Relaxed structures from a DFT study of Sn on Mo's site at the 1/2⟨111⟩ edge dislocation in Mo (Im-3m)

They can include metastable forms and reference structures, such as a clean host or a free molecule. Learned potentials proposed many of the starting structures, and made any amorphous part.

The defect in the dipole's cell (Mo608Sn), relaxed in PBEsol with the first 429 atoms held:
609
Lattice="39.4671 0 0 0.48 30.9928 -2.5555 0 0 7.6665" pbc="T T T"
Mo 0.737 15.525 -1.279
Mo 19.166 15.548 -1.276
Mo 3.352 15.666 -1.283
Mo 16.553 15.688 -1.271
Mo 5.978 15.79 -1.285
Mo 13.926 15.808 -1.269
Mo 8.623 15.868 -1.281
Mo 11.278 15.875 -1.274
Mo 19.305 20.083 -1.265
Mo 3.249 20.169 -1.292
Mo 16.651 20.191 -1.264
Mo 5.921 20.255 -1.288
Mo 8.605 20.305 -1.281
Mo 11.294 20.31 -1.274
Mo 13.979 20.27 -1.267
Mo 3.116 24.606 -1.279
Mo 16.776 24.633 -1.279
Mo 5.853 24.684 -1.278
Mo 8.585 24.732 -1.278
Mo 11.314 24.739 -1.277
Mo 14.043 24.704 -1.277
Mo 19.711 28.874 -1.284
Mo 2.982 28.958 -1.275
Mo 16.897 29.002 -1.282
Mo 5.782 29.067 -1.276
Mo 8.563 29.141 -1.276
Mo 14.105 29.103 -1.283
Mo 11.332 29.156 -1.281
Mo 7.921 9.15 -0.061
Mo 0.536 0.027 -0.001
Mo 17.433 0.123 -0.001
Mo 3.369 0.162 -0.002
Mo 6.193 0.287 -0.003
Mo 14.602 0.259 -0.001
Mo 8.998 0.365 -0.001
Mo 11.792 0.355 -0.001
Mo 26 4.092 0.002
Mo 28.751 4.053 -0.001
Mo 31.499 4.063 -0.003
Mo 34.255 4.121 -0.004
Mo 23.237 4.174 0.003
Mo 37.024 4.211 -0.005
Mo 0.342 4.321 -0.009
Mo 20.457 4.281 0.006
Mo 3.151 4.448 -0.015
Mo 17.654 4.41 0.012
Mo 6.005 4.602 -0.018
Mo 14.806 4.567 0.015
Mo 11.882 4.737 0
Mo 8.942 4.756 -0.001
Mo 26.061 8.509 -0.007
Mo 28.769 8.474 -0.003
Mo 31.477 8.481 0.001
Mo 34.185 8.527 0.005
Mo 23.36 8.578 -0.009
Mo 36.887 8.604 0.007
Mo 20.668 8.673 -0.008
Mo 39.581 8.703 0.005
Mo 2.783 8.817 0
Mo 17.996 8.785 -0.003
Mo 15.368 8.926 0.015
Mo 5.402 8.957 -0.021
Mo 10.372 9.237 0.008
Mo 28.786 12.909 -0.006
Mo 31.459 12.915 0.003
Mo 26.12 12.958 -0.013
Mo 34.122 12.977 0.009
Mo 23.472 13.054 -0.015
Mo 36.768 13.08 0.011
Mo 20.845 13.179 -0.012
Mo 39.395 13.207 0.009
Mo 2.541 13.349 0.006
Mo 18.233 13.32 -0.008
Mo 5.145 13.5 0.004
Mo 15.631 13.474 -0.004
Mo 7.76 13.626 0.002
Mo 13.021 13.609 -0.001
Mo 10.391 13.67 0
Mo 20.969 17.727 0.007
Mo 39.271 17.75 -0.011
Mo 2.426 17.883 -0.013
Mo 18.353 17.864 0.012
Mo 5.066 17.995 -0.012
Mo 15.719 17.981 0.014
Mo 7.724 18.072 -0.007
Mo 10.396 18.096 0.002
Mo 13.065 18.064 0.01
Mo 2.286 22.367 -0.008
Mo 15.813 22.448 0.007
Mo 18.508 22.36 0.006
Mo 4.986 22.452 -0.007
Mo 7.693 22.509 -0.004
Mo 10.401 22.529 0.001
Mo 13.109 22.507 0.004
Mo 2.124 26.756 0.004
Mo 18.688 26.756 -0.007
Mo 4.898 26.854 0.002
Mo 7.657 26.924 0.001
Mo 10.407 26.95 0
Mo 13.156 26.926 -0.003
Mo 15.914 26.857 -0.004
Mo 21.696 30.924 -0.001
Mo 12.836 9.119 0.058
Mo 4.847 6.682 1.25
Mo 7.726 6.818 1.226
Mo 22.242 2.038 1.281
Mo 36.157 2.006 1.274
Mo 38.969 2.127 1.272
Mo 19.421 2.17 1.283
Mo 2.33 2.26 1.269
Mo 16.58 2.319 1.285
Mo 5.179 2.408 1.269
Mo 8.033 2.543 1.271
Mo 13.721 2.477 1.281
Mo 10.875 2.571 1.279
Mo 25.12 6.316 1.276
Mo 27.85 6.268 1.276
Mo 30.578 6.262 1.276
Mo 33.309 6.298 1.277
Mo 22.385 6.396 1.278
Mo 36.044 6.367 1.277
Mo 19.643 6.496 1.283
Mo 38.785 6.46 1.275
Mo 2.066 6.567 1.267
Mo 16.886 6.612 1.296
Mo 14.068 6.742 1.31
Mo 11.056 6.852 1.3
Mo 27.882 10.699 1.27
Mo 30.571 10.69 1.277
Mo 33.258 10.725 1.284
Mo 22.534 10.842 1.262
Mo 25.2 10.752 1.264
Mo 35.934 10.801 1.29
Mo 38.594 10.906 1.29
Mo 1.764 11.03 1.288
Mo 19.887 10.957 1.265
Mo 17.268 11.093 1.27
Mo 4.369 11.178 1.281
Mo 14.681 11.264 1.281
Mo 6.945 11.353 1.271
Mo 12.107 11.42 1.286
Mo 9.524 11.462 1.274
Mo 22.646 15.356 1.27
Mo 38.463 15.43 1.279
Mo 20.036 15.499 1.276
Mo 1.608 15.573 1.275
Mo 17.425 15.642 1.284
Mo 4.225 15.71 1.271
Mo 6.857 15.822 1.271
Mo 14.804 15.772 1.287
Mo 9.509 15.879 1.276
Mo 12.163 15.86 1.284
Mo 1.477 20.097 1.264
Mo 4.138 20.201 1.263
Mo 14.872 20.248 1.29
Mo 17.538 20.157 1.291
Mo 6.814 20.276 1.27
Mo 9.502 20.311 1.276
Mo 12.19 20.302 1.284
Mo 4.029 24.635 1.277
Mo 17.689 24.604 1.276
Mo 6.765 24.704 1.276
Mo 9.495 24.739 1.278
Mo 12.223 24.732 1.278
Mo 14.953 24.684 1.278
Mo 1.106 28.876 1.282
Mo 3.917 28.997 1.28
Mo 17.833 28.961 1.272
Mo 6.712 29.097 1.28
Mo 12.255 29.145 1.275
Mo 15.033 29.074 1.272
Mo 9.486 29.154 1.278
Mo 37.95 4.246 2.55
Mo 1.275 4.361 2.545
Mo 4.096 4.495 2.539
Mo 6.971 4.659 2.537
Mo 26.964 8.493 2.55
Mo 21.564 8.639 2.547
Mo 24.26 8.552 2.547
Mo 6.254 9.014 2.521
Mo 8.748 9.203 2.507
Mo 27.007 12.936 2.544
Mo 24.353 13.019 2.54
Mo 21.718 13.135 2.542
Mo 19.102 13.271 2.546
Mo 0.676 17.796 2.544
Mo 3.303 17.923 2.542
Mo 5.95 18.025 2.544
Mo 3.185 22.398 2.547
Mo 5.887 22.475 2.549
Mo 19.617 26.718 2.547
Mo 1.48 0.072 2.554
Mo 18.378 0.075 2.554
Mo 4.312 0.206 2.554
Mo 15.544 0.216 2.554
Mo 7.13 0.321 2.553
Mo 12.727 0.331 2.556
Mo 9.93 0.373 2.554
Mo 24.16 4.143 2.558
Mo 26.917 4.074 2.557
Mo 29.666 4.051 2.554
Mo 32.417 4.078 2.552
Mo 35.176 4.148 2.552
Mo 21.386 4.243 2.561
Mo 18.592 4.365 2.566
Mo 15.761 4.51 2.57
Mo 12.871 4.684 2.567
Mo 9.923 4.78 2.555
Mo 29.671 8.472 2.554
Mo 32.38 8.492 2.558
Mo 35.087 8.55 2.561
Mo 37.787 8.635 2.562
Mo 1.008 8.739 2.56
Mo 18.882 8.746 2.551
Mo 3.665 8.86 2.552
Mo 16.235 8.876 2.562
Mo 13.665 9.045 2.599
Mo 11.18 9.222 2.593
Mo 29.677 12.905 2.552
Mo 32.348 12.93 2.561
Mo 35.006 13.008 2.566
Mo 37.646 13.12 2.566
Mo 0.801 13.253 2.564
Mo 3.409 13.399 2.561
Mo 16.498 13.422 2.551
Mo 6.015 13.547 2.559
Mo 13.892 13.569 2.553
Mo 8.635 13.652 2.557
Mo 11.269 13.661 2.556
Mo 19.227 17.82 2.566
Mo 16.6 17.945 2.569
Mo 13.952 18.041 2.567
Mo 8.614 18.086 2.55
Mo 11.287 18.092 2.56
Mo 19.405 22.326 2.561
Mo 16.712 22.421 2.562
Mo 8.596 22.52 2.553
Mo 11.304 22.526 2.557
Mo 14.012 22.491 2.56
Mo 3.05 26.791 2.558
Mo 16.837 26.826 2.55
Mo 5.819 26.882 2.557
Mo 8.574 26.938 2.556
Mo 11.323 26.948 2.554
Mo 14.074 26.907 2.552
Mo 39.539 30.976 2.555
Mo 23.177 1.997 3.836
Mo 37.092 2.045 3.829
Mo 20.364 2.124 3.837
Mo 0.443 2.17 3.827
Mo 3.277 2.308 3.824
Mo 17.53 2.267 3.84
Mo 14.674 2.425 3.839
Mo 6.132 2.458 3.825
Mo 8.98 2.568 3.826
Mo 11.822 2.555 3.837
Mo 26.031 6.296 3.831
Mo 28.759 6.262 3.831
Mo 31.488 6.269 3.831
Mo 34.22 6.318 3.832
Mo 23.297 6.366 3.832
Mo 36.957 6.397 3.832
Mo 0.233 6.494 3.828
Mo 20.558 6.461 3.835
Mo 2.987 6.605 3.816
Mo 17.809 6.572 3.845
Mo 5.788 6.724 3.801
Mo 8.73 6.847 3.791
Mo 26.093 10.73 3.821
Mo 28.778 10.691 3.827
Mo 31.467 10.697 3.834
Mo 34.152 10.747 3.842
Mo 23.421 10.809 3.817
Mo 36.823 10.834 3.845
Mo 20.767 10.916 3.819
Mo 39.476 10.945 3.845
Mo 18.138 11.045 3.824
Mo 2.636 11.076 3.842
Mo 5.231 11.236 3.833
Mo 15.54 11.203 3.832
Mo 7.805 11.399 3.826
Mo 12.967 11.376 3.841
Mo 10.387 11.468 3.835
Mo 23.518 15.311 3.824
Mo 36.719 15.337 3.837
Mo 20.905 15.451 3.829
Mo 39.334 15.478 3.833
Mo 2.48 15.62 3.828
Mo 18.296 15.595 3.837
Mo 15.679 15.732 3.841
Mo 5.101 15.752 3.825
Mo 7.739 15.848 3.828
Mo 13.045 15.837 3.841
Mo 10.394 15.881 3.835
Mo 2.362 20.134 3.819
Mo 18.423 20.121 3.846
Mo 5.028 20.23 3.821
Mo 15.762 20.221 3.846
Mo 7.709 20.293 3.827
Mo 10.398 20.313 3.834
Mo 13.085 20.288 3.841
Mo 2.202 24.575 3.833
Mo 18.602 24.572 3.83
Mo 4.942 24.661 3.832
Mo 7.675 24.72 3.832
Mo 10.405 24.741 3.833
Mo 13.133 24.72 3.833
Mo 15.864 24.66 3.832
Mo 2.045 28.918 3.836
Mo 18.771 28.919 3.827
Mo 4.851 29.034 3.835
Mo 15.964 29.04 3.828
Mo 7.638 29.122 3.835
Mo 13.179 29.128 3.829
Mo 10.409 29.159 3.832
Mo 15.018 6.695 3.86
Mo 12.106 6.833 3.881
Mo 19.324 0.027 5.11
Mo 2.425 0.117 5.11
Mo 5.254 0.248 5.109
Mo 16.488 0.17 5.109
Mo 8.065 0.348 5.109
Mo 13.663 0.298 5.111
Mo 10.86 0.369 5.109
Mo 25.081 4.116 5.113
Mo 27.834 4.061 5.111
Mo 30.582 4.054 5.108
Mo 33.335 4.097 5.107
Mo 22.313 4.207 5.115
Mo 36.099 4.179 5.106
Mo 19.526 4.322 5.119
Mo 38.878 4.283 5.103
Mo 2.211 4.403 5.099
Mo 5.047 4.546 5.093
Mo 16.71 4.458 5.126
Mo 13.843 4.626 5.127
Mo 7.948 4.712 5.099
Mo 10.895 4.772 5.108
Mo 25.16 8.528 5.103
Mo 27.866 8.482 5.106
Mo 30.574 8.474 5.11
Mo 33.283 8.508 5.114
Mo 22.462 8.607 5.102
Mo 35.988 8.576 5.117
Mo 19.774 8.708 5.104
Mo 38.685 8.668 5.117
Mo 1.898 8.776 5.114
Mo 17.114 8.829 5.112
Mo 4.54 8.907 5.101
Mo 14.512 8.981 5.139
Mo 7.095 9.082 5.061
Mo 9.574 9.234 5.087
Mo 27.895 12.919 5.101
Mo 30.568 12.907 5.111
Mo 25.235 12.986 5.096
Mo 33.236 12.951 5.118
Mo 35.888 13.042 5.121
Mo 22.594 13.093 5.096
Mo 19.972 13.224 5.099
Mo 38.521 13.163 5.121
Mo 1.672 13.3 5.119
Mo 4.277 13.45 5.115
Mo 17.365 13.37 5.104
Mo 14.762 13.523 5.107
Mo 6.886 13.59 5.114
Mo 12.146 13.64 5.111
Mo 9.513 13.667 5.112
Mo 1.55 17.84 5.099
Mo 20.099 17.774 5.12
Mo 17.478 17.906 5.124
Mo 4.184 17.96 5.098
Mo 14.837 18.013 5.123
Mo 6.836 18.051 5.101
Mo 9.504 18.094 5.109
Mo 12.177 18.081 5.118
Mo 4.085 22.426 5.103
Mo 17.611 22.392 5.118
Mo 6.79 22.494 5.105
Mo 9.499 22.527 5.11
Mo 12.207 22.519 5.113
Mo 14.913 22.471 5.117
Mo 3.974 26.824 5.113
Mo 17.761 26.792 5.105
Mo 6.739 26.905 5.112
Mo 9.491 26.947 5.111
Mo 12.239 26.94 5.108
Mo 14.993 26.884 5.107
Mo 20.75 30.972 5.11
Mo 12.011 9.179 5.168
Mo 6.746 6.771 6.35
Mo 21.304 2.08 6.392
Mo 38.03 2.085 6.383
Mo 1.385 2.214 6.382
Mo 18.477 2.218 6.394
Mo 4.227 2.357 6.38
Mo 15.628 2.372 6.396
Mo 7.084 2.505 6.384
Mo 12.77 2.521 6.391
Mo 9.927 2.575 6.386
Mo 24.209 6.34 6.387
Mo 26.94 6.28 6.386
Mo 29.668 6.26 6.387
Mo 32.398 6.281 6.387
Mo 35.132 6.341 6.387
Mo 21.472 6.427 6.389
Mo 37.871 6.428 6.387
Mo 1.149 6.53 6.381
Mo 18.727 6.533 6.397
Mo 3.913 6.644 6.367
Mo 15.956 6.653 6.412
Mo 13.098 6.794 6.433
Mo 9.837 6.851 6.375
Mo 26.987 10.712 6.378
Mo 29.674 10.688 6.385
Mo 32.363 10.709 6.392
Mo 24.31 10.779 6.374
Mo 35.044 10.772 6.399
Mo 21.649 10.878 6.373
Mo 37.71 10.868 6.401
Mo 0.888 10.987 6.401
Mo 19.011 11 6.377
Mo 3.505 11.125 6.396
Mo 16.403 11.146 6.383
Mo 6.089 11.297 6.385
Mo 13.826 11.325 6.396
Mo 8.665 11.438 6.381
Mo 11.248 11.452 6.396
Mo 21.775 15.403 6.383
Mo 37.592 15.383 6.391
Mo 29.693 19.52 -1.281
Mo 27.109 19.628 -1.293
Mo 32.274 19.59 -1.268
Mo 24.532 19.797 -1.276
Mo 34.848 19.759 -1.278
Mo 37.444 19.923 -1.289
Mo 21.933 19.952 -1.269
Mo 0.599 20.057 -1.292
Mo 27.899 24.17 -1.322
Mo 25.034 24.306 -1.297
Mo 22.258 24.427 -1.293
Mo 37.094 24.396 -1.266
Mo 19.512 24.537 -1.281
Mo 39.842 24.509 -1.276
Mo 31.097 28.435 -1.271
Mo 28.235 28.46 -1.276
Mo 33.935 28.535 -1.278
Mo 25.387 28.588 -1.285
Mo 22.538 28.736 -1.286
Mo 36.801 28.698 -1.271
Mo 39.632 28.833 -1.274
Mo 31.404 24.115 -1.206
Mo 34.298 24.27 -1.245
Mo 28.8 17.335 -0.002
Mo 31.441 17.341 -0.002
Mo 26.178 17.43 0
Mo 34.062 17.447 -0.005
Mo 23.574 17.577 0.003
Mo 36.666 17.6 -0.007
Mo 28.899 21.766 -0.044
Mo 31.34 21.778 0.044
Mo 26.409 21.955 -0.031
Mo 33.834 21.975 0.024
Mo 23.833 22.123 -0.004
Mo 36.419 22.138 -0.002
Mo 21.188 22.251 0.003
Mo 39.07 22.263 -0.007
Mo 30.142 26.21 -0.002
Mo 27.166 26.331 -0.013
Mo 33.116 26.341 0.009
Mo 24.296 26.5 -0.015
Mo 35.983 26.51 0.01
Mo 21.476 26.636 -0.012
Mo 38.802 26.643 0.007
Mo 30.144 30.625 -0.002
Mo 27.341 30.681 0.002
Mo 32.947 30.687 -0.004
Mo 24.526 30.788 0
Mo 35.763 30.797 -0.003
Mo 38.597 30.932 -0.001
Mo 28.884 24.112 1.199
Mo 25.976 24.259 1.24
Mo 30.587 1.85 1.274
Mo 25.038 1.931 1.279
Mo 27.819 1.858 1.279
Mo 33.361 1.903 1.274
Mo 27.908 15.139 1.27
Mo 30.564 15.12 1.277
Mo 25.268 15.227 1.266
Mo 33.215 15.177 1.285
Mo 35.848 15.289 1.283
Mo 30.549 19.523 1.278
Mo 27.967 19.578 1.264
Mo 33.132 19.645 1.288
Mo 25.394 19.739 1.273
Mo 35.711 19.817 1.271
Mo 22.802 19.903 1.284
Mo 20.184 20.041 1.289
Mo 38.313 19.97 1.264
Mo 32.381 24.179 1.318
Mo 35.237 24.317 1.292
Mo 23.175 24.386 1.262
Mo 38.011 24.436 1.288
Mo 1.291 24.542 1.277
Mo 20.428 24.502 1.272
Mo 29.187 28.432 1.268
Mo 26.349 28.526 1.275
Mo 32.049 28.467 1.274
Mo 34.898 28.598 1.282
Mo 23.484 28.689 1.268
Mo 37.746 28.744 1.283
Mo 20.651 28.83 1.271
Mo 34.93 17.498 2.549
Mo 37.535 17.65 2.548
Mo 29.708 21.738 2.539
Mo 27.235 21.886 2.509
Mo 24.7 22.069 2.542
Mo 0.495 22.299 2.547
Mo 28.16 26.265 2.548
Mo 31.173 26.321 2.494
Mo 25.241 26.45 2.533
Mo 22.414 26.591 2.544
Mo 29.681 17.327 2.554
Mo 27.05 17.389 2.554
Mo 32.315 17.369 2.553
Mo 24.44 17.524 2.558
Mo 21.838 17.678 2.562
Mo 32.183 21.825 2.598
Mo 34.69 22.032 2.567
Mo 22.074 22.213 2.559
Mo 37.297 22.184 2.552
Mo 34.083 26.405 2.569
Mo 36.927 26.555 2.567
Mo 39.734 26.683 2.561
Mo 28.28 30.649 2.554
Mo 31.075 30.635 2.554
Mo 25.465 30.747 2.556
Mo 33.88 30.714 2.555
Mo 36.708 30.843 2.553
Mo 22.638 30.879 2.555
Mo 28.744 1.848 3.834
Mo 25.97 1.897 3.835
Mo 31.511 1.862 3.83
Mo 34.294 1.937 3.83
Mo 28.793 15.123 3.827
Mo 31.449 15.13 3.835
Mo 26.145 15.191 3.823
Mo 34.096 15.21 3.84
Mo 28.825 19.544 3.818
Mo 31.417 19.551 3.845
Mo 26.246 19.67 3.824
Mo 33.996 19.688 3.838
Mo 23.669 19.851 3.837
Mo 36.576 19.871 3.825
Mo 21.06 19.997 3.844
Mo 39.189 20.015 3.819
Sn 30.146 24.139 3.828
Mo 26.884 24.205 3.788
Mo 24.112 24.348 3.811
Mo 21.34 24.465 3.826
Mo 38.93 24.473 3.836
Mo 30.142 28.44 3.833
Mo 27.288 28.493 3.821
Mo 32.996 28.502 3.843
Mo 24.436 28.638 3.825
Mo 35.849 28.647 3.839
Mo 21.592 28.784 3.825
Mo 38.691 28.789 3.838
Mo 33.39 24.216 3.872
Mo 36.158 24.358 3.851
Mo 30.56 17.33 5.108
Mo 27.926 17.358 5.11
Mo 33.191 17.403 5.108
Mo 25.31 17.477 5.113
Mo 35.8 17.546 5.105
Mo 22.706 17.626 5.116
Mo 38.403 17.701 5.102
Mo 30.529 21.741 5.13
Mo 28.058 21.811 5.066
Mo 25.557 22.015 5.092
Mo 35.55 22.085 5.119
Mo 22.957 22.17 5.111
Mo 38.183 22.226 5.103
Mo 1.391 22.334 5.103
Mo 20.297 22.289 5.117
Mo 32.123 26.273 5.116
Mo 26.198 26.394 5.094
Mo 23.352 26.546 5.095
Mo 35.039 26.462 5.129
Mo 37.863 26.599 5.118
Mo 1.198 26.721 5.116
Mo 20.544 26.678 5.101
Mo 29.212 30.633 5.11
Mo 26.408 30.707 5.109
Mo 32.008 30.653 5.11
Mo 23.581 30.835 5.111
Mo 34.824 30.755 5.109
Mo 37.651 30.886 5.109
Mo 33.007 21.903 5.151
Mo 29.111 26.316 5.168
Mo 29.665 1.843 6.388
Mo 26.894 1.875 6.391
Mo 32.436 1.88 6.384
Mo 24.11 1.963 6.39
Mo 35.223 1.969 6.386
Mo 29.678 15.117 6.386
Mo 32.333 15.15 6.392
Mo 27.026 15.162 6.378
Mo 34.972 15.247 6.396
Mo 24.392 15.266 6.379
